Relaxed point defects in CaLaAlO4 (I4mm)

Each is one defect in a periodic cell, named by the atoms that it adds and removes. Nearby atoms may have rearranged, and its site needn't be the most stable one. Unless it was free, the lattice is the bulk crystal's, which may come from another functional.

One O vacancy (Al9Ca9La9O35), relaxed in r2SCAN:
62
Lattice="-5.5519 -5.5519 -6.1731 -5.5519 5.5519 -6.1731 5.5519 5.5519 -6.1731" pbc="T T T"
O -3.68 3.695 -14.676
O -3.696 7.402 -14.687
O -5.552 1.851 -12.63
O -1.78 1.851 -12.617
O -1.846 5.552 -12.633
O -1.846 9.253 -12.633
Ca -7.404 -0.004 -12.335
Ca -3.7 -0.004 -12.335
Ca -3.7 3.705 -12.335
Al -5.552 1.851 -10.752
Al -1.844 5.557 -10.756
Al -1.844 9.248 -10.756
Al -1.818 1.851 -10.737
Al -5.552 5.547 -10.738
O -9.295 0.004 -10.609
O -5.552 0.007 -10.607
O -1.808 0.004 -10.609
O -7.421 1.851 -10.618
O -3.682 1.851 -10.618
O -5.552 3.694 -10.607
O -1.808 3.697 -10.609
O -3.695 5.536 -10.609
O 0 5.576 -10.592
O -1.863 7.402 -10.606
O 0 9.229 -10.592
La -7.411 0.003 -8.831
La -3.693 0.003 -8.831
La 0 0.008 -8.827
La -3.693 3.699 -8.831
La 0 3.693 -8.827
La -3.7 7.402 -8.827
La 0 7.402 -8.825
O -1.872 -1.857 -8.503
O -5.552 -1.836 -8.535
O -5.552 1.851 -8.524
O -1.855 1.851 -8.514
O -5.552 5.538 -8.535
O -1.872 5.559 -8.503
O 1.872 5.559 -8.503
O -3.706 0.001 -6.46
O -3.706 3.701 -6.46
O -3.772 -3.701 -6.444
O 0 0.016 -6.445
O 0 3.686 -6.445
Ca -5.552 -1.847 -6.184
Ca -1.852 -1.847 -6.162
Ca -5.552 1.851 -6.174
Ca -1.84 1.851 -6.162
Ca 1.84 1.851 -6.162
Ca -5.552 5.548 -6.184
Al -3.734 -3.701 -4.564
Al -3.707 0.005 -4.583
Al -3.707 3.696 -4.583
Al 0 3.706 -4.565
O -3.743 -1.855 -4.435
O -1.857 -0.016 -4.436
O -3.689 1.851 -4.433
O 0 1.851 -4.412
O -1.857 3.717 -4.436
O 1.857 3.717 -4.436
La -1.859 -1.853 -2.658
La -1.852 1.851 -2.654
